Relaxed structures from a DFT study of Fe in place of Ti paired with a vacancy of O at the head-to-tail 90° domain wall on (101) in tetragonal PbTiO3

They can include metastable forms and reference structures, such as a clean host or a free molecule. Learned potentials proposed many of the starting structures, and made any amorphous part.

The defect with the wall at one place (FeO155Pb52Ti51, charge +1, net moment 5 μB), relaxed in r2SCAN+rVV10:
259
Lattice="5.7218 7.7498 0 -5.7218 7.7498 0 3.587 -0.0001 37.0891" pbc="T T T"
O -4.183 5.813 0.418
O 1.539 5.813 0.417
O -4.183 9.689 0.418
O 1.539 9.688 0.418
O -1.313 1.937 0.477
O -1.314 5.813 0.479
O -1.313 9.69 0.477
O -1.314 13.563 0.476
O 0.137 3.876 1.845
O 0.137 7.751 1.845
O 5.859 7.751 1.844
O 0.138 11.626 1.844
Ti -0.054 1.939 2.098
Ti -0.054 5.813 2.099
Ti -0.054 9.688 2.098
Ti -0.054 13.563 2.098
Pb 2.709 3.876 2.225
Pb -3.014 7.751 2.224
Pb 2.708 7.75 2.225
Pb 2.708 11.625 2.224
O 1.486 1.938 3.28
O -1.373 5.813 3.295
O 1.486 5.813 3.279
O 4.348 5.813 3.294
O -1.374 9.688 3.294
O 1.486 9.688 3.28
O 4.348 9.688 3.294
O 1.486 13.563 3.279
O 2.803 3.876 4.698
O -2.919 7.751 4.699
O 2.803 7.75 4.699
O 2.803 11.625 4.699
Ti -3.173 5.813 4.958
Ti 2.549 5.813 4.959
Ti -3.173 9.688 4.958
Ti 2.549 9.688 4.958
Pb -0.431 3.875 5.062
Pb -0.431 7.751 5.062
Pb 5.291 7.75 5.062
Pb -0.431 11.626 5.062
O 1.244 1.938 6.145
O -1.61 5.813 6.138
O 1.244 5.813 6.144
O 4.112 5.813 6.138
O -1.61 9.688 6.137
O 1.244 9.688 6.145
O 4.112 9.688 6.137
O 1.244 13.563 6.144
O -0.301 3.876 7.564
O -0.301 7.75 7.564
O 5.42 7.75 7.564
O -0.301 11.625 7.564
Ti -0.565 1.938 7.812
Ti -0.565 5.813 7.811
Ti -0.565 9.688 7.812
Ti -0.565 13.563 7.813
Pb 2.174 3.875 7.919
Pb -3.548 7.751 7.919
Pb 2.174 7.751 7.919
Pb 2.174 11.625 7.919
O 1.01 1.938 8.994
O -1.867 5.813 9.003
O 1.01 5.813 8.993
O 3.855 5.813 9.004
O -1.868 9.688 9.002
O 1.01 9.687 8.994
O 3.854 9.688 9.002
O 1.01 13.563 8.992
O 2.321 3.875 10.42
O -3.402 7.751 10.42
O 2.32 7.75 10.42
O 2.32 11.625 10.42
Ti 2.072 1.938 10.663
Ti 2.073 5.813 10.661
Ti 2.072 9.687 10.664
Ti 2.072 13.563 10.661
Pb -0.917 3.877 10.76
Pb -0.917 7.749 10.76
Pb 4.805 7.75 10.763
Pb -0.917 11.625 10.763
O -2.082 5.813 11.842
O 3.639 5.813 11.846
O -2.079 9.687 11.841
O 3.643 9.689 11.841
O 0.764 1.938 11.863
O 0.766 5.813 11.861
O 0.764 9.687 11.863
O 0.765 13.563 11.86
O -0.752 3.877 13.249
O -0.752 7.749 13.249
O 4.972 7.752 13.253
O -0.75 11.624 13.253
Ti -0.934 5.813 13.51
Ti 4.79 5.813 13.511
Ti -0.927 9.684 13.504
Ti 4.794 9.691 13.504
Pb 1.815 3.889 13.575
Pb -3.907 7.748 13.569
Pb 1.815 7.737 13.575
Pb 1.815 11.627 13.569
O 0.581 1.943 14.663
O -2.294 5.813 14.715
O 0.582 5.813 14.663
O 3.435 5.813 14.724
O -2.292 9.688 14.709
O 0.581 9.683 14.663
O 3.429 9.688 14.709
O 0.581 13.563 14.658
O 1.982 3.882 16.085
O 1.982 7.744 16.085
O -3.76 7.751 16.081
O 1.962 11.624 16.081
Ti 2.166 1.945 16.296
Ti 2.178 5.813 16.343
Ti 2.166 9.681 16.296
Ti 2.154 13.563 16.313
Pb -0.568 3.891 16.428
Pb -0.567 7.735 16.428
Pb 5.144 7.767 16.406
Pb -0.578 11.609 16.406
O 0.62 1.936 17.505
O -2.26 5.813 17.533
O 0.625 5.813 17.508
O -2.254 9.667 17.522
O 0.62 9.69 17.506
O 3.468 9.709 17.522
O 0.599 13.563 17.496
O 3.511 5.813 17.553
O -0.725 3.87 18.911
O 5 7.741 18.904
O -0.725 7.756 18.911
O -0.721 11.635 18.905
Ti 5.137 5.813 19.099
Ti -0.502 5.813 19.201
Pb -3.173 7.841 19.156
Ti -0.471 9.703 19.168
Ti 5.251 9.673 19.168
Pb 2.549 11.535 19.156
Pb 2.459 3.868 19.299
Pb 2.459 7.758 19.299
O 0.833 5.813 20.349
O 3.683 5.813 20.331
O -2.051 9.695 20.334
O 3.671 9.681 20.334
O 0.828 1.929 20.363
O -2.036 5.813 20.389
O 0.828 9.696 20.363
O 0.83 13.563 20.36
Ti 2.151 13.563 21.63
O 2.34 3.871 21.75
O -3.319 7.715 21.79
O 2.339 7.755 21.75
O 2.402 11.661 21.79
Ti 2.581 1.888 22.016
Ti 2.562 5.813 22.047
Ti 2.581 9.738 22.015
Pb -0.096 3.855 22.185
Pb -0.096 7.77 22.185
Pb 5.42 7.84 22.228
Pb -0.302 11.536 22.228
O 1.017 1.941 23.174
O 1.023 5.813 23.191
O 3.905 5.813 23.199
O -1.819 9.712 23.183
O 1.016 9.685 23.174
O 3.903 9.664 23.183
O 1.093 13.563 23.189
O -0.265 3.871 24.61
O -0.264 7.755 24.61
O 5.475 7.755 24.615
O -0.246 11.621 24.615
Ti 5.742 5.813 24.902
Ti -0.003 9.66 24.926
Ti 5.719 9.716 24.926
Fe 0.104 5.813 25.01
Pb 2.956 3.907 25.085
Pb 2.956 7.719 25.085
Pb -2.731 7.768 25.083
Pb 2.991 11.608 25.082
O -1.582 5.813 26.045
O 1.333 1.95 26.069
O 4.216 5.813 26.087
O -1.553 9.678 26.078
O 1.333 9.676 26.069
O 4.169 9.697 26.077
O 1.325 13.563 26.074
O 1.475 5.813 26.213
O 2.921 3.86 27.534
O -2.847 7.753 27.484
O 2.921 7.766 27.534
O 2.875 11.623 27.484
Ti 3.138 1.937 27.806
Ti 3.123 5.813 27.777
Ti 3.138 9.69 27.806
Ti 3.145 13.563 27.753
Pb 0.402 3.9 27.918
Pb 0.402 7.726 27.918
Pb 6.096 7.737 27.917
Pb 0.375 11.64 27.917
O -1.26 5.813 28.923
O 1.576 13.563 28.939
O 1.583 1.935 28.956
O 1.601 5.813 28.99
O 4.459 5.813 28.95
O -1.263 9.666 28.966
O 1.583 9.691 28.956
O 4.458 9.71 28.966
O 0.283 3.88 30.383
O 0.283 7.746 30.383
O 5.994 7.753 30.373
O 0.273 11.624 30.373
Ti 6.247 5.813 30.64
Ti 0.536 5.813 30.671
Ti 0.525 9.685 30.651
Ti 6.247 9.691 30.651
Pb 3.508 3.882 30.773
Pb -2.218 7.748 30.776
Pb 3.508 7.745 30.773
Pb 3.504 11.629 30.776
O 1.837 1.934 31.826
O -1.039 5.813 31.818
O 1.843 5.813 31.849
O 4.683 5.813 31.815
O -1.037 9.685 31.819
O 1.837 9.692 31.826
O 4.685 9.691 31.819
O 1.836 13.563 31.817
O 3.382 3.874 33.246
O -2.343 7.749 33.242
O 3.382 7.752 33.246
O 3.379 11.627 33.242
Ti 3.62 1.938 33.513
Ti 3.618 5.813 33.514
Ti 3.62 9.688 33.513
Ti 3.62 13.563 33.516
Pb 0.885 3.873 33.631
Pb 6.605 7.75 33.624
Pb 0.885 7.754 33.63
Pb 0.883 11.627 33.624
O 2.06 1.937 34.679
O -0.785 5.813 34.695
O 2.063 5.813 34.685
O 4.936 5.813 34.693
O -0.786 9.687 34.695
O 2.06 9.69 34.679
O 4.936 9.69 34.695
O 2.06 13.563 34.678
O 0.737 3.875 36.092
O 0.737 7.751 36.092
O 6.457 7.75 36.09
O 0.735 11.626 36.09
Ti 0.916 5.813 36.372
Ti 6.637 5.813 36.37
Ti 0.916 9.689 36.371
Ti 6.638 9.687 36.371
Pb 3.896 3.876 36.453
Pb -1.826 7.751 36.455
Pb 3.896 7.75 36.453
Pb 3.896 11.625 36.455

The defect with the wall at one place (FeO155Pb52Ti51, charge +1, net moment 5 μB), relaxed in r2SCAN+rVV10:
259
Lattice="5.7218 7.7498 0 -5.7218 7.7498 0 2.1353 -0.0001 37.0891" pbc="T T T"
O 1.077 1.938 0.394
O -1.77 5.813 0.449
O 1.09 5.813 0.408
O 3.954 5.813 0.434
O 1.077 9.689 0.394
O 1.076 13.563 0.377
O -1.775 9.678 0.453
O 3.946 9.698 0.453
O -0.304 3.88 1.826
O -0.304 7.746 1.825
O 5.406 7.756 1.808
O -0.316 11.62 1.808
Ti -0.498 1.93 2.037
Ti -0.498 9.695 2.037
Ti -0.527 13.562 2.021
Ti -0.511 5.813 2.056
Pb -3.472 7.768 2.137
Pb 2.25 11.606 2.137
Pb 2.248 3.9 2.196
Pb 2.248 7.724 2.196
O 1.044 1.947 3.243
O 3.899 5.813 3.238
O 1.044 9.678 3.243
O 1.032 13.563 3.204
O -1.825 5.813 3.256
O 1.027 5.813 3.289
O -1.801 9.659 3.27
O 3.921 9.716 3.27
O -3.352 7.743 4.624
O 2.371 11.632 4.624
O 2.368 3.87 4.687
O 2.368 7.755 4.688
Ti -3.665 5.812 4.83
Pb -0.858 3.792 4.91
Pb -0.858 7.833 4.911
Ti -3.599 9.677 4.907
Ti 2.123 9.697 4.907
Ti 2.085 5.812 4.978
Pb 4.86 7.729 5.025
Pb -0.862 11.645 5.025
O 0.78 13.562 6.04
O 0.819 1.945 6.096
O -2.094 5.813 6.071
O 3.684 5.812 6.073
O -2.016 9.618 6.095
O 0.819 9.68 6.096
O 3.706 9.757 6.095
O 0.824 5.812 6.222
Ti -1.059 5.812 7.538
O 4.984 7.758 7.489
O -0.737 11.617 7.488
O -0.591 3.943 7.622
O -0.591 7.682 7.622
Ti -0.916 1.968 7.766
Ti -0.916 9.657 7.766
Ti -0.979 13.562 7.769
Pb 1.927 3.742 7.877
Pb -3.945 7.727 7.924
Pb 1.927 7.883 7.877
Pb 1.777 11.647 7.923
O 0.638 1.893 8.909
O -2.165 5.812 8.939
O 3.394 5.812 8.896
O -2.252 9.698 8.924
O 0.638 9.732 8.908
O 3.469 9.677 8.924
O 0.592 13.562 8.934
O 1.797 3.922 10.264
O 1.797 7.703 10.264
O -3.823 7.754 10.367
O 1.899 11.621 10.367
Ti 1.666 1.953 10.644
Ti 1.666 9.672 10.644
Ti 1.663 13.562 10.657
Pb -1.258 3.929 10.771
Fe 1.759 5.812 10.802
Pb -1.258 7.696 10.771
Pb 4.437 7.752 10.799
Pb -1.285 11.622 10.799
O 0.328 1.935 11.789
O -2.53 5.813 11.816
O 0.209 5.813 11.795
O 3.192 9.617 11.809
O 0.328 9.69 11.789
O -2.53 9.758 11.809
O 0.35 13.562 11.824
O 3.285 5.813 11.879
O -1.226 3.856 13.23
O -1.226 7.769 13.23
O 4.558 7.749 13.255
O -1.164 11.626 13.255
Ti -1.425 5.813 13.489
Ti -1.446 9.696 13.514
Ti 4.276 9.679 13.514
Pb 1.29 3.877 13.645
Ti 4.3 5.813 13.556
Pb -4.394 7.747 13.647
Pb 1.29 7.748 13.645
Pb 1.328 11.628 13.647
O 0.122 1.951 14.674
O -2.738 5.813 14.677
O 0.118 5.813 14.673
O 2.977 5.813 14.72
O -2.754 9.704 14.691
O 0.122 9.674 14.674
O 2.968 9.671 14.691
O 0.149 13.563 14.691
O 1.417 3.879 16.103
O 1.416 7.747 16.103
O -4.298 7.754 16.106
O 1.423 11.622 16.107
Ti 1.17 1.939 16.38
Ti 1.175 5.813 16.384
Ti 1.169 9.687 16.38
Ti 1.175 13.563 16.389
Pb -1.805 3.88 16.499
Pb -1.805 7.746 16.499
Pb 3.911 7.754 16.509
Pb -1.81 11.622 16.509
O -2.984 5.813 17.547
O -0.144 1.938 17.552
O -0.145 5.813 17.551
O 2.725 5.813 17.56
O -2.993 9.693 17.55
O -0.145 9.688 17.552
O 2.728 9.683 17.55
O -0.14 13.563 17.558
O -1.691 3.875 18.974
O -1.69 7.751 18.973
O 4.032 7.75 18.981
O -1.689 11.626 18.981
Ti -1.928 5.813 19.247
Ti -1.932 9.687 19.246
Ti 3.789 9.689 19.246
Ti 3.79 5.813 19.251
Pb 0.805 3.875 19.359
Pb 0.805 7.752 19.359
Pb 6.526 7.751 19.36
Pb 0.804 11.626 19.36
O 2.474 1.938 20.427
O -0.371 5.813 20.41
O 2.474 5.813 20.433
O 5.351 5.813 20.413
O -0.372 9.687 20.41
O 2.473 9.689 20.428
O 5.35 9.69 20.41
O 2.475 13.563 20.426
O 0.948 3.876 21.823
O 0.948 7.751 21.823
O 6.669 7.751 21.824
O 0.948 11.626 21.823
Ti 0.771 1.939 22.104
Ti 0.773 5.814 22.104
Ti 0.771 9.688 22.104
Ti 0.77 13.564 22.104
Pb 3.516 3.875 22.187
Pb -2.206 7.751 22.187
Pb 3.516 7.752 22.188
Pb 3.516 11.627 22.187
O 2.28 1.939 23.24
O 2.279 5.813 23.242
O 2.28 9.688 23.24
O 2.281 13.563 23.24
O -0.59 5.814 23.297
O 5.132 5.814 23.299
O -0.591 9.688 23.297
O 5.131 9.689 23.298
O 3.68 3.876 24.666
O -2.042 7.751 24.666
O 3.68 7.751 24.666
O 3.68 11.626 24.666
Ti -1.85 5.814 24.92
Ti 3.872 5.814 24.921
Ti -1.85 9.689 24.921
Ti 3.872 9.689 24.921
Pb 1.111 3.876 25.046
Pb 1.111 7.751 25.047
Pb 6.833 7.751 25.046
Pb 1.111 11.626 25.046
O 2.33 1.939 26.102
O -0.532 5.814 26.116
O 2.33 5.814 26.103
O 5.19 5.813 26.117
O -0.531 9.688 26.116
O 2.33 9.689 26.102
O 5.19 9.689 26.116
O 2.33 13.563 26.101
O 1.007 3.876 27.52
O 1.007 7.751 27.52
O 6.729 7.751 27.519
O 1.007 11.626 27.519
Ti 1.258 1.939 27.779
Ti 1.258 5.814 27.78
Ti 1.258 9.688 27.779
Ti 1.258 13.563 27.779
Pb 4.238 3.876 27.884
Pb -1.484 7.751 27.883
Pb 4.238 7.751 27.884
Pb 4.238 11.626 27.883
O 2.562 1.939 28.966
O -0.306 5.814 28.958
O 2.562 5.814 28.968
O 5.416 5.814 28.958
O -0.306 9.689 28.959
O 2.562 9.688 28.966
O 5.416 9.688 28.959
O 2.562 13.563 28.965
O 4.101 3.876 30.383
O -1.622 7.751 30.382
O 4.101 7.751 30.383
O 4.1 11.626 30.382
Ti -1.361 5.813 30.631
Ti 4.361 5.813 30.632
Ti -1.361 9.688 30.632
Ti 4.361 9.689 30.631
Pb 1.622 3.877 30.741
Pb 1.622 7.75 30.74
Pb 7.344 7.752 30.738
Pb 1.622 11.624 30.738
O 2.786 1.939 31.813
O -0.06 5.813 31.822
O 2.788 5.814 31.816
O 5.664 5.813 31.822
O -0.06 9.687 31.824
O 2.786 9.687 31.813
O 5.662 9.689 31.823
O 2.784 13.563 31.81
O 1.472 3.877 33.239
O 1.472 7.75 33.239
O 7.193 7.752 33.237
O 1.471 11.625 33.237
Ti 1.72 1.94 33.482
Ti 1.721 5.813 33.486
Ti 1.719 9.687 33.482
Ti 1.717 13.563 33.477
Pb 4.711 3.874 33.58
Pb -1.011 7.75 33.582
Pb 4.711 7.752 33.58
Pb 4.711 11.626 33.582
O 3.025 1.939 34.682
O 0.149 5.813 34.66
O 3.025 5.813 34.69
O 5.869 5.813 34.657
O 0.15 9.689 34.664
O 3.025 9.688 34.682
O 5.872 9.687 34.664
O 3.024 13.563 34.675
O 4.542 3.875 36.071
O -1.181 7.752 36.069
O 4.542 7.751 36.071
O 4.541 11.625 36.069
Ti -0.99 5.813 36.328
Ti 4.722 5.813 36.325
Ti -0.993 9.691 36.331
Ti 4.729 9.684 36.331
Pb 1.993 3.875 36.405
Pb 1.993 7.75 36.405
Pb 7.717 7.748 36.382
Pb 1.995 11.626 36.382

The defect with the wall at one place (FeO155Pb52Ti51, charge +1, net moment 5 μB), relaxed in r2SCAN+rVV10 with forces of up to 0.11 eV/Å left:
259
Lattice="5.7218 7.7498 0 -5.7218 7.7498 0 3.587 -0.0001 37.0891" pbc="T T T"
O -4.222 5.813 0.411
O 1.501 5.813 0.412
O -4.221 9.689 0.412
O 1.501 9.688 0.412
O -1.356 1.938 0.472
O -1.356 5.813 0.473
O -1.356 9.688 0.472
O -1.356 13.563 0.472
O 0.096 3.876 1.839
O 0.096 7.751 1.839
O 5.819 7.751 1.839
O 0.097 11.626 1.839
Ti -0.099 1.939 2.079
Ti -0.1 5.813 2.08
Ti -0.099 9.688 2.079
Ti -0.098 13.563 2.079
Pb 2.663 3.876 2.198
Pb -3.058 7.752 2.199
Pb 2.663 7.751 2.198
Pb 2.663 11.625 2.199
O 1.444 1.939 3.269
O -1.414 5.813 3.286
O 1.443 5.813 3.27
O 4.309 5.813 3.286
O -1.414 9.69 3.286
O 1.444 9.688 3.269
O 4.308 9.687 3.286
O 1.445 13.563 3.267
O 2.759 3.876 4.69
O -2.963 7.752 4.691
O 2.759 7.75 4.69
O 2.759 11.625 4.691
Ti -3.223 5.813 4.936
Ti 2.494 5.813 4.938
Ti -3.226 9.69 4.938
Ti 2.496 9.687 4.938
Pb -0.484 3.877 5.037
Pb -0.484 7.75 5.037
Pb 5.236 7.752 5.03
Pb -0.485 11.625 5.03
O 1.196 1.937 6.132
O -1.659 5.813 6.127
O 1.196 5.813 6.134
O 4.06 5.813 6.127
O -1.659 9.688 6.127
O 1.195 9.69 6.132
O 4.062 9.689 6.127
O 1.196 13.563 6.129
O -0.353 3.874 7.558
O -0.353 7.752 7.558
O 5.37 7.751 7.552
O -0.352 11.626 7.552
Ti -0.625 1.935 7.791
Ti -0.622 5.813 7.797
Ti -0.624 9.692 7.791
Ti -0.628 13.563 7.787
Pb 2.114 3.885 7.899
Pb 2.114 7.742 7.899
Pb -3.605 7.754 7.873
Pb 2.117 11.623 7.873
O 0.955 1.939 8.978
O -1.921 5.814 8.993
O 0.957 5.813 8.983
O 3.804 5.813 8.994
O -1.926 9.685 8.991
O 0.955 9.688 8.978
O 3.796 9.692 8.991
O 0.958 13.563 8.968
O 2.262 3.875 10.417
O -3.45 7.747 10.396
O 2.262 7.751 10.417
O 2.272 11.629 10.396
Ti 2.035 1.926 10.623
Ti 2.035 9.701 10.623
Ti 2.005 13.563 10.609
Pb -0.949 3.845 10.713
Ti 2.017 5.813 10.662
Pb -0.949 7.781 10.713
Pb 4.764 7.727 10.759
Pb -0.958 11.649 10.759
O 0.723 1.956 11.844
O -2.137 5.813 11.834
O 3.575 5.813 11.849
O -2.135 9.686 11.822
O 0.723 9.671 11.844
O 3.587 9.691 11.822
O 0.702 13.563 11.809
O 0.701 5.813 11.854
O -0.774 3.888 13.219
O -0.774 7.739 13.219
O 4.903 7.755 13.235
O -0.819 11.621 13.235
Ti -1.014 5.813 13.388
Pb 1.845 3.726 13.459
Ti 4.756 5.813 13.536
Pb 1.844 7.9 13.459
Ti -0.934 9.69 13.488
Ti 4.788 9.686 13.488
Pb -3.888 7.723 13.589
Pb 1.834 11.653 13.589
O 0.555 1.959 14.633
O -2.32 5.813 14.645
O 0.555 9.668 14.633
O 0.562 13.563 14.611
O 0.583 5.813 14.665
O -2.334 9.674 14.665
O 3.388 9.703 14.664
O 3.445 5.812 14.798
Ti 1.818 5.813 15.961
O -3.767 7.751 16.038
O 1.955 11.625 16.039
O 2.034 3.897 16.096
O 2.034 7.73 16.095
Ti 2.192 1.978 16.318
Ti 2.192 9.648 16.318
Ti 2.17 13.563 16.336
Pb -0.665 3.796 16.511
Pb -0.666 7.829 16.511
Pb 5.238 7.771 16.475
Pb -0.484 11.604 16.475
O 0.629 1.934 17.474
O -2.215 5.813 17.496
O 0.711 5.814 17.495
O -2.213 9.646 17.493
O 0.629 9.692 17.474
O 3.509 9.73 17.493
O 0.627 13.563 17.479
O -0.653 3.873 18.91
O -0.654 7.753 18.91
O 5.035 7.752 18.893
O -0.687 11.624 18.893
Ti -0.389 5.813 19.196
Ti -0.42 9.715 19.214
Ti 5.302 9.661 19.214
Fe 5.412 5.813 19.297
Pb 2.58 3.856 19.371
Pb -3.168 7.719 19.366
Pb 2.579 7.77 19.371
Pb 2.554 11.657 19.366
O 3.718 5.813 20.336
O 0.908 1.92 20.365
O -1.925 5.813 20.378
O 0.905 5.813 20.378
O -1.973 9.697 20.369
O 0.908 9.705 20.365
O 3.749 9.679 20.369
O 1.05 13.562 20.505
O 2.439 3.872 21.774
O -3.235 7.765 21.823
O 2.44 7.754 21.774
O 2.487 11.61 21.823
Ti 2.705 5.813 22.038
Ti 2.698 1.938 22.092
Ti 2.698 9.688 22.092
Ti 2.684 13.563 22.063
Pb -0.064 3.889 22.202
Pb -0.064 7.736 22.202
Pb 5.685 7.726 22.2
Pb -0.037 11.649 22.2
O 1.141 1.939 23.244
O -1.704 5.813 23.241
O 1.135 5.813 23.229
O 4.019 5.813 23.213
O 1.14 9.686 23.244
O -1.707 9.708 23.256
O 4.015 9.667 23.256
O 1.158 13.563 23.277
O -0.181 3.873 24.66
O 5.548 7.746 24.668
O -0.182 7.752 24.66
O -0.173 11.63 24.668
Ti 0.068 5.813 24.921
Ti 5.799 5.813 24.949
Ti 0.067 9.691 24.932
Ti 5.789 9.684 24.932
Pb 3.043 3.878 25.057
Pb -2.675 7.743 25.054
Pb 3.043 7.747 25.057
Pb 3.047 11.632 25.054
O 1.374 1.94 26.112
O -1.498 5.813 26.101
O 1.373 5.813 26.105
O 4.222 5.813 26.102
O -1.497 9.69 26.104
O 1.374 9.685 26.112
O 4.225 9.685 26.104
O 1.378 13.563 26.134
O 2.908 3.876 27.525
O 2.908 7.749 27.525
O -2.811 7.751 27.529
O 2.911 11.624 27.529
Ti 3.158 1.938 27.79
Ti 3.157 5.813 27.792
Ti 3.158 9.688 27.79
Ti 3.157 13.563 27.791
Pb 0.412 3.876 27.908
Pb 0.412 7.75 27.908
Pb 6.136 7.753 27.915
Pb 0.414 11.623 27.915
O 1.59 1.939 28.965
O -1.258 5.813 28.973
O 1.59 5.813 28.964
O 4.463 5.813 28.974
O -1.259 9.689 28.974
O 1.59 9.686 28.965
O 4.463 9.686 28.974
O 1.593 13.563 28.971
O 0.272 3.876 30.387
O 0.272 7.75 30.388
O 5.995 7.751 30.39
O 0.274 11.625 30.39
Ti 0.523 5.813 30.647
Ti 6.247 5.813 30.65
Ti 0.524 9.687 30.648
Ti 6.246 9.689 30.648
Pb 3.505 3.875 30.763
Pb -2.217 7.75 30.762
Pb 3.505 7.751 30.763
Pb 3.505 11.625 30.762
O 1.829 1.939 31.833
O -1.047 5.813 31.824
O 1.828 5.813 31.832
O 4.675 5.813 31.825
O -1.047 9.687 31.825
O 1.829 9.687 31.833
O 4.675 9.688 31.825
O 1.829 13.563 31.836
O 3.355 3.876 33.248
O -2.367 7.751 33.248
O 3.355 7.75 33.248
O 3.355 11.625 33.248
Ti 3.598 1.938 33.503
Ti 3.599 5.813 33.503
Ti 3.598 9.688 33.503
Ti 3.598 13.563 33.502
Pb 0.867 3.876 33.609
Pb 0.867 7.75 33.609
Pb 6.589 7.751 33.609
Pb 0.867 11.625 33.609
O 2.03 1.938 34.678
O -0.817 5.813 34.696
O 2.029 5.813 34.678
O 4.905 5.813 34.697
O -0.817 9.688 34.697
O 2.029 9.688 34.678
O 4.905 9.688 34.697
O 2.03 13.563 34.678
O 0.695 3.876 36.087
O 0.695 7.751 36.087
O 6.417 7.751 36.087
O 0.695 11.625 36.087
Pb 3.87 3.876 36.431
Ti 0.881 5.813 36.354
Ti 6.603 5.813 36.354
Pb -1.852 7.751 36.43
Pb 3.87 7.751 36.431
Ti 0.882 9.688 36.354
Ti 6.603 9.688 36.354
Pb 3.87 11.626 36.43
